Relaxed structures: Pm-3m Ni3Ge(110) on Pm-3m RbMnF3(110)

3 cells of Ni3Ge(110) on 1 of RbMnF3(110), with [1-11] along [1-10]; the film is strained by −2.7% and −2.7% in the plane and +2.7% along its normal. The learned potential PET-MAD placed the film on the substrate, for up to three pairs of terminations. DFT then relaxed up to 6 Å on each side of the interface, with the rest of the substrate held and the rest of the film rigid, and the same atoms of each slab alone.

The interface (42 F, 15 Ge, 14 Mn, 45 Ni and 14 Rb atoms), relaxed in r2SCAN+rVV10:
130
Lattice="5.9398 0 0 0 8.4002 0 0 0 46.08" pbc="T T F"
F 4.706 4.201 6.71
F 4.706 8.398 6.71
Rb 3.166 2.102 7.703
Rb 3.166 6.302 7.705
Mn 5.925 0.001 8.108
F 0.223 2.102 8.06
Mn 5.925 4.201 8.108
F 0.222 6.302 8.059
F 1.594 0 9.234
F 1.594 4.199 9.234
F 4.467 0 9.492
F 4.467 4.2 9.492
Mn 2.959 0.001 10.803
Rb 0.013 2.1 10.846
F 2.938 2.102 10.795
Mn 2.959 4.201 10.804
Rb 0.013 6.301 10.846
F 2.938 6.302 10.795
F 1.485 0 12.217
F 4.455 0 12.217
F 1.485 4.2 12.217
F 4.455 4.2 12.217
Mn 0 0 13.702
F 0 2.1 13.702
Rb 2.97 2.1 13.702
Mn 0 4.2 13.702
F 0 6.3 13.702
Rb 2.97 6.3 13.702
F 1.485 0 15.187
F 4.455 0 15.187
F 1.485 4.2 15.187
F 4.455 4.2 15.187
Mn 2.97 0 16.672
Rb 0 2.1 16.672
F 2.97 2.1 16.672
Mn 2.97 4.2 16.672
Rb 0 6.3 16.672
F 2.97 6.3 16.672
F 1.485 0 18.157
F 4.455 0 18.157
F 1.485 4.2 18.157
F 4.455 4.2 18.157
Mn 0 0 19.642
F 0 2.1 19.642
Rb 2.97 2.1 19.642
Mn 0 4.2 19.642
F 0 6.3 19.642
Rb 2.97 6.3 19.642
F 1.485 0 21.127
F 4.455 0 21.127
F 1.485 4.2 21.127
F 4.455 4.2 21.127
Mn 2.967 0.002 22.629
F 2.915 2.105 22.568
Rb 5.939 2.066 22.623
Mn 2.982 4.201 22.598
F 2.914 6.3 22.57
Rb 0 6.354 22.622
F 4.54 0.027 23.962
F 4.591 4.218 23.959
F 1.494 4.189 24.201
F 1.465 0.004 24.282
Rb 2.956 2.078 25.355
Rb 2.974 6.266 25.353
Mn 0.051 4.246 25.691
F 0.025 6.333 25.7
F 0.013 2.132 25.812
Mn 0.103 0.02 25.955
F 4.138 4.133 26.489
F 4.059 8.355 26.471
Ni 0.005 2.051 28.084
Ni 5.918 6.252 28.112
Ni 1.879 0.553 28.163
Ni 1.871 4.754 28.202
Ni 3.926 7.641 28.234
Ni 3.88 3.466 28.257
Ge 3.919 1.353 29.321
Ge 5.893 4.135 29.318
Ge 1.939 6.882 29.296
Ni 5.901 8.348 29.343
Ni 1.932 2.672 29.373
Ni 3.918 5.548 29.413
Ni 5.883 2.037 30.625
Ni 5.925 6.231 30.623
Ni 1.939 0.605 30.678
Ni 3.918 3.419 30.665
Ni 1.941 4.803 30.677
Ni 3.934 7.65 30.657
Ni 3.92 1.325 31.917
Ge 1.936 2.711 31.931
Ni 5.898 4.128 31.901
Ge 3.926 5.529 31.938
Ni 1.95 6.913 31.9
Ge 5.905 8.327 31.925
Ni 1.943 0.616 33.213
Ni 5.903 2.023 33.195
Ni 3.921 3.425 33.2
Ni 1.938 4.819 33.213
Ni 5.903 6.228 33.193
Ni 3.922 7.62 33.2
Ge 3.922 1.322 34.478
Ni 1.942 2.722 34.478
Ge 5.902 4.122 34.478
Ni 3.922 5.522 34.478
Ge 1.942 6.922 34.478
Ni 5.902 8.322 34.478
Ni 1.943 0.622 35.746
Ni 5.902 2.022 35.748
Ni 3.923 3.422 35.746
Ni 1.942 4.822 35.748
Ni 5.903 6.222 35.746
Ni 3.922 7.622 35.748
Ni 3.922 1.324 37.014
Ge 1.942 2.723 37.017
Ni 5.902 4.124 37.014
Ge 3.921 5.523 37.017
Ni 1.942 6.924 37.014
Ge 5.901 8.323 37.017
Ni 1.942 0.623 38.317
Ni 5.899 2.026 38.319
Ni 3.922 3.423 38.317
Ni 1.939 4.826 38.319
Ni 5.902 6.223 38.317
Ni 3.919 7.626 38.319
Ge 3.92 1.326 39.512
Ni 1.941 2.725 39.523
Ge 5.9 4.126 39.512
Ni 3.921 5.525 39.523
Ge 1.94 6.926 39.512
Ni 5.901 8.325 39.523

The strained slab of Pm-3m Ni3Ge(110) alone (15 Ge and 45 Ni atoms), relaxed in r2SCAN+rVV10:
60
Lattice="5.9398 0 0 0 8.4002 0 0 0 25.6" pbc="T T F"
Ni 1.95 0.738 7.123
Ni 5.934 2.121 7.123
Ni 3.93 3.538 7.123
Ni 1.974 4.921 7.123
Ni 5.91 6.338 7.123
Ni 3.954 7.721 7.123
Ge 3.943 1.429 8.204
Ge 5.922 4.229 8.204
Ge 1.963 7.029 8.204
Ni 5.922 0.029 8.295
Ni 1.962 2.829 8.295
Ni 3.942 5.629 8.295
Ni 1.966 0.726 9.588
Ni 5.919 2.132 9.588
Ni 3.946 3.526 9.588
Ni 1.959 4.932 9.588
Ni 5.926 6.326 9.588
Ni 3.939 7.732 9.588
Ge 5.923 0.029 10.84
Ni 3.943 1.429 10.831
Ge 1.963 2.829 10.84
Ni 5.923 4.229 10.831
Ge 3.943 5.629 10.84
Ni 1.963 7.029 10.831
Ni 1.962 0.73 12.126
Ni 5.923 2.127 12.127
Ni 3.942 3.53 12.126
Ni 1.963 4.927 12.127
Ni 5.922 6.33 12.126
Ni 3.943 7.727 12.127
Ni 5.923 0.028 13.394
Ge 3.943 1.428 13.394
Ni 1.963 2.828 13.394
Ge 5.923 4.228 13.394
Ni 3.943 5.628 13.394
Ge 1.963 7.028 13.394
Ni 1.964 0.728 14.662
Ni 5.923 2.128 14.664
Ni 3.944 3.528 14.662
Ni 1.963 4.928 14.664
Ni 5.924 6.328 14.662
Ni 3.943 7.728 14.664
Ge 5.922 0.029 15.933
Ni 3.943 1.43 15.93
Ge 1.963 2.829 15.933
Ni 5.923 4.23 15.93
Ge 3.943 5.629 15.933
Ni 1.963 7.03 15.93
Ni 1.963 0.729 17.233
Ni 5.92 2.132 17.235
Ni 3.943 3.529 17.233
Ni 1.96 4.932 17.235
Ni 5.923 6.329 17.233
Ni 3.94 7.732 17.235
Ni 5.922 0.031 18.439
Ge 3.941 1.432 18.428
Ni 1.962 2.831 18.439
Ge 5.921 4.232 18.428
Ni 3.942 5.631 18.439
Ge 1.961 7.032 18.428

The interface (42 F, 15 Ge, 14 Mn, 45 Ni and 14 Rb atoms), relaxed in r2SCAN+rVV10:
130
Lattice="5.9398 0 0 0 8.4002 0 0 0 48" pbc="T T F"
F 4.706 4.201 7.375
F 4.706 8.398 7.375
Rb 3.166 2.102 8.367
Rb 3.166 6.302 8.369
F 0.223 2.102 8.724
F 0.222 6.302 8.723
Mn 5.925 0.001 8.773
Mn 5.925 4.201 8.773
F 1.594 0 9.898
F 1.594 4.199 9.898
F 4.467 0 10.156
F 4.467 4.2 10.156
Mn 2.959 0.001 11.468
Rb 0.013 2.1 11.51
F 2.938 2.102 11.459
Mn 2.959 4.201 11.468
Rb 0.013 6.301 11.511
F 2.938 6.302 11.459
F 1.485 0 12.881
F 4.455 0 12.881
F 1.485 4.2 12.881
F 4.455 4.2 12.881
Mn 0 0 14.366
F 0 2.1 14.366
Rb 2.97 2.1 14.366
Mn 0 4.2 14.366
F 0 6.3 14.366
Rb 2.97 6.3 14.366
F 1.485 0 15.851
F 4.455 0 15.851
F 1.485 4.2 15.851
F 4.455 4.2 15.851
Mn 2.97 0 17.336
Rb 0 2.1 17.336
F 2.97 2.1 17.336
Mn 2.97 4.2 17.336
Rb 0 6.3 17.336
F 2.97 6.3 17.336
F 1.485 0 18.821
F 4.455 0 18.821
F 1.485 4.2 18.821
F 4.455 4.2 18.821
Mn 0 0 20.306
F 0 2.1 20.306
Rb 2.97 2.1 20.306
Mn 0 4.2 20.306
F 0 6.3 20.306
Rb 2.97 6.3 20.306
F 1.485 0 21.791
F 4.455 0 21.791
F 1.485 4.2 21.791
F 4.455 4.2 21.791
Mn 2.986 0.008 23.286
Rb 0.031 2.114 23.259
F 2.962 2.104 23.294
Mn 2.99 4.21 23.3
Rb 0.03 6.305 23.264
F 2.966 6.314 23.294
F 4.603 4.21 24.64
F 4.577 0.021 24.659
F 1.599 0.015 24.91
F 1.613 4.224 24.91
Mn 0.012 0.032 26.217
F 0.163 2.123 26.172
Mn 0.024 4.225 26.246
F 0.147 6.329 26.173
Rb 3.047 2.114 26.291
Rb 3.03 6.324 26.328
F 4.331 4.216 27.345
F 4.387 0.029 27.428
Ni 4.031 7.888 29.343
Ni 0.111 2.344 29.531
Ge 2.025 0.933 29.58
Ge 4.073 3.754 29.587
Ni 2.078 5.136 29.55
Ge 0.136 6.495 29.578
Ni 0.064 0.202 30.712
Ni 4.045 1.615 30.701
Ni 2.095 3.041 30.725
Ni 0.097 4.417 30.744
Ni 4.08 5.854 30.73
Ni 2.111 7.255 30.722
Ni 2.066 0.935 32.039
Ge 0.098 2.324 32.047
Ni 0.127 6.531 32.048
Ge 4.063 7.936 32.04
Ni 4.063 3.73 32.068
Ge 2.093 5.134 32.066
Ni 0.104 0.228 33.31
Ni 4.06 1.624 33.304
Ni 2.083 3.027 33.311
Ni 0.109 4.434 33.316
Ni 4.077 5.84 33.311
Ni 2.093 7.239 33.313
Ge 2.087 0.933 34.607
Ni 0.105 2.33 34.59
Ge 4.069 3.731 34.607
Ni 2.093 5.133 34.593
Ge 0.112 6.533 34.609
Ni 4.07 7.933 34.594
Ni 0.11 0.232 35.873
Ni 4.07 1.632 35.873
Ni 2.09 3.032 35.873
Ni 0.11 4.432 35.873
Ni 4.07 5.832 35.873
Ni 2.09 7.232 35.873
Ge 0.11 2.332 37.137
Ge 2.09 5.133 37.137
Ge 4.069 7.933 37.137
Ni 2.09 0.932 37.153
Ni 4.07 3.732 37.153
Ni 0.11 6.533 37.153
Ni 0.112 0.231 38.387
Ni 4.066 1.636 38.387
Ni 2.092 3.031 38.387
Ni 0.106 4.436 38.387
Ni 4.072 5.831 38.387
Ni 2.086 7.236 38.387
Ni 0.109 2.334 39.664
Ni 2.089 5.134 39.664
Ni 4.069 7.934 39.664
Ge 2.09 0.933 39.752
Ge 4.069 3.733 39.752
Ge 0.11 6.533 39.752
Ni 0.1 0.241 40.834
Ni 4.078 1.628 40.836
Ni 2.079 3.041 40.834
Ni 0.118 4.428 40.836
Ni 4.059 5.841 40.834
Ni 2.098 7.228 40.836

The strained slab of Pm-3m Ni3Ge(110) alone (15 Ge and 45 Ni atoms), relaxed in r2SCAN+rVV10:
60
Lattice="5.9398 0 0 0 8.4002 0 0 0 25.6" pbc="T T F"
Ni 0.403 2.416 7.141
Ni 2.383 5.216 7.141
Ni 4.363 8.017 7.141
Ge 2.383 1.016 7.166
Ge 4.363 3.816 7.165
Ge 0.403 6.616 7.165
Ni 0.404 0.314 8.341
Ni 4.361 1.718 8.341
Ni 2.384 3.115 8.341
Ni 0.402 4.518 8.34
Ni 4.364 5.915 8.341
Ni 2.382 7.318 8.34
Ni 2.383 1.016 9.662
Ge 0.403 2.416 9.655
Ni 4.363 3.816 9.662
Ge 2.383 5.216 9.655
Ni 0.404 6.616 9.662
Ge 4.363 8.016 9.656
Ni 0.403 0.316 10.92
Ni 4.363 1.714 10.92
Ni 2.383 3.117 10.92
Ni 0.404 4.514 10.92
Ni 4.363 5.917 10.92
Ni 2.384 7.315 10.92
Ge 2.383 1.015 12.216
Ni 0.404 2.415 12.197
Ge 4.363 3.815 12.216
Ni 2.383 5.215 12.197
Ge 0.403 6.615 12.216
Ni 4.363 8.015 12.197
Ni 0.404 0.315 13.476
Ni 4.363 1.715 13.476
Ni 2.384 3.115 13.476
Ni 0.404 4.515 13.476
Ni 4.363 5.915 13.476
Ni 2.384 7.315 13.476
Ge 0.403 2.415 14.741
Ge 2.383 5.215 14.741
Ge 4.363 8.015 14.741
Ni 2.384 1.015 14.757
Ni 4.364 3.815 14.757
Ni 0.404 6.616 14.757
Ni 0.406 0.314 15.99
Ni 4.36 1.719 15.991
Ni 2.386 3.114 15.99
Ni 0.4 4.519 15.991
Ni 4.366 5.914 15.99
Ni 2.38 7.319 15.991
Ni 0.403 2.417 17.267
Ni 2.383 5.217 17.267
Ni 4.363 8.017 17.267
Ge 2.383 1.016 17.356
Ge 4.363 3.816 17.356
Ge 0.403 6.616 17.356
Ni 0.393 0.324 18.437
Ni 4.372 1.711 18.44
Ni 2.373 3.124 18.437
Ni 0.412 4.511 18.44
Ni 4.353 5.924 18.437
Ni 2.392 7.311 18.44
